Relaxed structures: KInSe

Films of KInSe were cut with (001), (100) or (110) faces. Each has the bulk's composition, and bare surfaces. Indices refer to the conventional cell of the ordered crystal (Cmcm). The in-plane lattice was held at the bulk's, and all atoms relaxed.

KInSe (Cmcm), relaxed in r2SCAN:
{"group": "Cmcm", "cell": {"a": 4.041, "b": 17.83, "c": 5.253}, "sites": [["In", "4c", 0, 0.0338, 0.25], ["K", "4c", 0, 0.1735, 0.75], ["Se", "4c", 0, 0.3614, 0.75]]}

The (001) surface of KInSe (Cmcm), 13.0 Å film, relaxed in r2SCAN:
15
Lattice="4.0409 0 0 -2.0204 8.9144 0 0 0 23.412" pbc="T T F"
In 2.02 8.195 6.233
K 0 3.148 6.403
Se 0 6.385 6.492
In 0 0.619 8.976
Se 2.02 2.514 9.001
K 2.02 5.828 9.059
K 0 3.127 11.706
Se 0 6.473 11.706
In 2.02 8.334 11.706
In 0 0.619 14.436
Se 2.02 2.514 14.411
K 2.02 5.828 14.353
Se 0 6.385 16.92
K 0 3.148 17.009
In 2.02 8.195 17.179

The (001) surface of KInSe (Cmcm), 13.0 Å film, relaxed in PBEsol:
15
Lattice="4.0017 0 0 -2.0008 8.8459 0 0 0 23.412" pbc="T T F"
In 2.001 8.142 6.29
K 0 3.117 6.464
Se 0 6.33 6.53
In 0 0.607 9.001
Se 2.001 2.503 9.026
K 2.001 5.789 9.083
K 0 3.096 11.706
Se 0 6.416 11.706
In 2.001 8.276 11.706
K 2.001 5.789 14.329
In 0 0.607 14.411
Se 2.001 2.503 14.386
K 0 3.117 16.948
Se 0 6.33 16.882
In 2.001 8.142 17.122

The (100) surface of KInSe (Cmcm), 12.1 Å film, relaxed in r2SCAN:
36
Lattice="17.8289 0 0 0 5.2527 0 0 0 23.0485" pbc="T T F"
In 9.554 1.313 5.175
In 8.274 3.94 5.175
K 5.208 1.313 5.856
K 12.621 3.94 5.856
Se 11.122 1.313 7.371
Se 6.707 3.94 7.371
Se 2.771 1.313 7.721
Se 15.058 3.94 7.721
In 0.759 1.313 9.345
In 17.07 3.94 9.345
K 14.607 1.313 9.465
K 3.222 3.94 9.465
K 5.657 1.313 9.576
In 9.561 1.313 9.589
In 8.268 3.94 9.589
K 12.171 3.94 9.576
Se 11.439 1.313 11.462
Se 6.39 3.94 11.462
Se 2.525 1.313 11.586
Se 15.304 3.94 11.586
In 0.647 1.313 13.46
K 14.572 1.313 13.472
K 3.257 3.94 13.472
In 17.182 3.94 13.46
K 5.692 1.313 13.584
K 12.136 3.94 13.584
In 9.673 1.313 13.703
In 8.155 3.94 13.703
Se 11.685 1.313 15.327
Se 6.144 3.94 15.327
Se 2.208 1.313 15.677
Se 15.621 3.94 15.677
K 14.123 1.313 17.192
K 3.706 3.94 17.192
In 0.64 1.313 17.873
In 17.189 3.94 17.873

The (100) surface of KInSe (Cmcm), 12.1 Å film, relaxed in PBEsol:
36
Lattice="17.6918 0 0 0 5.2171 0 0 0 23.0485" pbc="T T F"
In 9.474 1.304 5.202
In 8.217 3.913 5.202
K 5.179 1.304 5.91
K 12.513 3.913 5.91
Se 11.031 1.304 7.383
Se 6.661 3.913 7.383
Se 2.78 1.304 7.774
Se 14.912 3.913 7.774
In 0.751 1.304 9.376
In 16.941 3.913 9.376
K 14.505 1.304 9.491
K 3.187 3.913 9.491
K 5.643 1.304 9.599
In 9.48 1.304 9.592
In 8.212 3.913 9.592
K 12.049 3.913 9.599
Se 11.351 1.304 11.466
Se 6.341 3.913 11.466
Se 2.505 1.304 11.583
Se 15.187 3.913 11.583
K 14.489 1.304 13.45
K 3.203 3.913 13.45
In 0.634 1.304 13.456
In 17.057 3.913 13.456
K 5.659 1.304 13.558
K 12.033 3.913 13.558
In 9.597 1.304 13.673
In 8.095 3.913 13.673
Se 11.626 1.304 15.275
Se 6.066 3.913 15.275
Se 2.185 1.304 15.665
Se 15.507 3.913 15.665
K 14.025 1.304 17.138
K 3.667 3.913 17.138
In 0.628 1.304 17.846
In 17.063 3.913 17.846

The (110) surface of KInSe (Cmcm), 11.8 Å film, relaxed in r2SCAN:
18
Lattice="5.2527 0 0 0 9.1405 0 0 0 23.6702" pbc="T T F"
Se 3.94 2.211 6.592
K 3.94 5.343 7.074
In 3.94 9.129 7.788
K 1.313 2.379 8.442
In 1.313 8.031 8.672
Se 1.313 5.449 9.239
Se 3.94 1.042 10.457
K 3.94 4.301 11.125
In 1.313 6.762 11.759
In 3.94 7.934 11.911
K 1.313 1.254 12.545
Se 1.313 4.513 13.213
Se 3.94 0.106 14.431
In 3.94 6.665 14.998
K 3.94 3.176 15.228
In 1.313 5.567 15.882
K 1.313 0.213 16.596
Se 1.313 3.344 17.078

The (110) surface of KInSe (Cmcm), 11.8 Å film, relaxed in PBEsol:
18
Lattice="5.2171 0 0 0 9.0694 0 0 0 23.6702" pbc="T T F"
Se 3.913 2.19 6.62
K 3.913 5.303 7.171
In 3.913 9.042 7.823
K 1.304 2.357 8.438
In 1.304 7.982 8.763
Se 1.304 5.381 9.283
Se 3.913 1.038 10.45
K 3.913 4.271 11.161
In 1.304 6.707 11.761
In 3.913 7.875 11.909
K 1.304 1.241 12.509
Se 1.304 4.474 13.22
Se 3.913 0.132 14.387
In 3.913 6.599 14.907
K 3.913 3.156 15.232
In 1.304 5.539 15.848
K 1.304 0.209 16.499
Se 1.304 3.322 17.051
